Relaxed structures from a DFT study of these cases:
- solid Sn(hmds)(C7H11N2) (C7H11N2 has SMILES CN(C)Cc1ccc[n-]1); molecular crystal, 4 formula units per primitive cell
- gaseous Sn(hmds)(C7H11N2) (C7H11N2 has SMILES CN(C)Cc1ccc[n-]1); 4 formula units per primitive cell

They can include metastable forms, forms that only their symmetry keeps from distorting, and reference structures, such as a clean host or a free molecule. Many lattices were held, and may come from another functional.

The crystal (SnSi2C13H29N3), relaxed in rev-vdW-DF2 with the lattice free:
{"group": "P2_1/c", "cell": {"a": 12.048, "b": 10.188, "c": 15.264, "beta": 98.52}, "sites": [["C", "4e", 0.0009, 0.6644, 0.2954], ["C", "4e", 0.0083, 0.7299, 0.8534], ["C", "4e", 0.0959, 0.6471, 0.8319], ["C", "4e", 0.1127, 0.6233, 0.5709], ["C", "4e", 0.1385, 0.7077, 0.7622], ["C", "4e", 0.1767, 0.0967, 0.8551], ["C", "4e", 0.231, 0.6715, 0.7116], ["C", "4e", 0.2701, 0.0684, 0.49], ["C", "4e", 0.2999, 0.71, 0.5713], ["C", "4e", 0.3179, 0.204, 0.112], ["C", "4e", 0.3745, 0.5915, 0.3561], ["C", "4e", 0.3996, 0.1976, 0.8236], ["C", "4e", 0.486, 0.0647, 0.619], ["H", "4e", 0.0384, 0.626, 0.6048], ["H", "4e", 0.0439, 0.2134, 0.5952], ["H", "4e", 0.056, 0.0808, 0.211], ["H", "4e", 0.0898, 0.6566, 0.502], ["H", "4e", 0.1231, 0.1712, 0.8171], ["H", "4e", 0.1248, 0.0103, 0.8643], ["H", "4e", 0.1254, 0.5553, 0.8636], ["H", "4e", 0.1438, 0.5211, 0.5705], ["H", "4e", 0.183, 0.1038, 0.4724], ["H", "4e", 0.2078, 0.138, 0.921], ["H", "4e", 0.2282, 0.1783, 0.1072], ["H", "4e", 0.2497, 0.565, 0.717], ["H", "4e", 0.2714, 0.5375, 0.9754], ["H", "4e", 0.2742, 0.7363, 0.5014], ["H", "4e", 0.3093, 0.7245, 0.7364], ["H", "4e", 0.3166, 0.6738, 0.3617], ["H", "4e", 0.3206, 0.1171, 0.4448], ["H", "4e", 0.3395, 0.6117, 0.5744], ["H", "4e", 0.3503, 0.1588, 0.055], ["H", "4e", 0.3565, 0.2077, 0.3089], ["H", "4e", 0.3612, 0.718, 0.1029], ["H", "4e", 0.3623, 0.1588, 0.1726], ["H", "4e", 0.4123, 0.5632, 0.4239], ["H", "4e", 0.4296, 0.1951, 0.8956], ["H", "4e", 0.4429, 0.6269, 0.3216], ["H", "4e", 0.4694, 0.6262, 0.9242], ["H", "4e", 0.4699, 0.5747, 0.8128], ["H", "4e", 0.474, 0.1959, 0.7896], ["H", "4e", 0.4948, 0.5385, 0.0991], ["N", "4e", 0.0815, 0.6767, 0.2409], ["N", "4e", 0.2007, 0.7101, 0.6171], ["N", "4e", 0.2637, 0.0278, 0.6835], ["Si", "4e", 0.2997, 0.054, 0.7974], ["Si", "4e", 0.3327, 0.1111, 0.6074], ["Sn", "4e", 0.1139, 0.5713, 0.1222]]}

A free molecule (13 C, 29 H, 3 N, 2 Si and 1 Sn atoms), relaxed in rev-vdW-DF2:
48
pbc="F F F"
H 3.336 -1.394 -4.31
H 1.346 -3.141 -3.636
H 2.776 0.927 -3.011
H -3.499 -0.156 -1.022
H -2.406 -1.021 0.105
H -3.266 -1.923 -1.189
H -2.639 -1.449 -3.557
H -1.216 -0.406 -3.874
H -2.748 0.324 -3.286
H -1.056 -2.759 -2.154
H -0.472 -1.993 -0.646
H 3.072 1.01 -0.632
H 4.014 0.752 0.848
H 2.937 2.164 0.727
H 2.057 1.225 3.445
H 2.841 -0.361 3.319
H 1.111 -0.265 3.694
H 1.063 -2.346 1.211
H 2.819 -2.083 1.222
H 1.917 -1.903 -0.298
H -2.53 0.491 3.677
H -1.105 -0.549 3.462
H -2.461 -0.657 2.322
H 0.21 2.306 3.842
H -1.212 3.294 3.452
H 0.259 3.428 2.461
H -2.16 3.186 0.443
H -3.237 2.562 1.706
H -3.016 1.643 0.21
C 2.498 -1.204 -3.644
C 1.461 -2.113 -3.297
C 2.232 -0.015 -2.981
C 0.619 -1.438 -2.425
N 1.095 -0.159 -2.218
N 0.082 0.736 0.73
Sn -0.266 1.28 -1.307
C -2.766 -0.97 -0.932
C -2.087 -0.552 -3.22
C -0.633 -1.829 -1.727
C 3.04 1.098 0.464
C 1.913 0.193 3.095
C 1.871 -1.725 0.786
C -1.86 0.044 2.924
C -0.38 2.719 3.012
C -2.49 2.265 0.95
N -1.629 -0.72 -1.828
Si 1.639 0.091 1.226
Si -1.075 1.393 1.86

A free molecule (13 C, 29 H, 3 N, 2 Si and 1 Sn atoms), relaxed in rev-vdW-DF2:
48
pbc="F F F"
H 3.51 -3.76 2.256
H 1.232 -3.237 3.67
H 3.12 -2.708 -0.222
H -3.39 -1.247 -0.115
H -2.455 0.018 0.745
H -3.377 -1.217 1.675
H -1.044 -3.934 0.686
H -2.48 -3.494 -0.296
H -2.612 -3.608 1.492
H -1.254 -2.065 2.866
H -0.687 -0.559 2.086
H 1.239 3.733 -0.916
H 2.327 3.636 0.481
H 0.572 3.658 0.734
H 0.69 1.251 2.479
H 2.426 1.567 2.327
H 1.817 -0.091 2.119
H 3.154 -0.226 -0.758
H 3.896 1.33 -0.342
H 2.979 1.166 -1.861
H -0.614 2.894 -3.92
H 0.525 1.53 -3.828
H 0.84 3.014 -2.904
H -2.914 -0.035 -1.977
H -1.795 -0.276 -3.342
H -2.863 1.137 -3.302
H -1.304 3.732 -0.548
H -2.517 2.51 -0.108
H -2.652 3.382 -1.652
C 2.631 -3.227 1.903
C 1.442 -2.961 2.638
C 2.453 -2.688 0.637
C 0.6 -2.26 1.788
N 1.22 -2.08 0.567
N 0.039 0.657 -0.708
Sn -0.028 -1.445 -1.095
C -2.771 -1.035 0.767
C -1.953 -3.318 0.652
C -0.745 -1.656 1.971
C 1.367 3.275 0.075
C 1.596 0.966 1.917
C 3.008 0.865 -0.801
C 0.046 2.33 -3.239
C -2.236 0.481 -2.675
C -1.936 2.927 -0.947
N -1.58 -1.895 0.755
Si 1.428 1.383 0.089
Si -0.948 1.578 -1.82
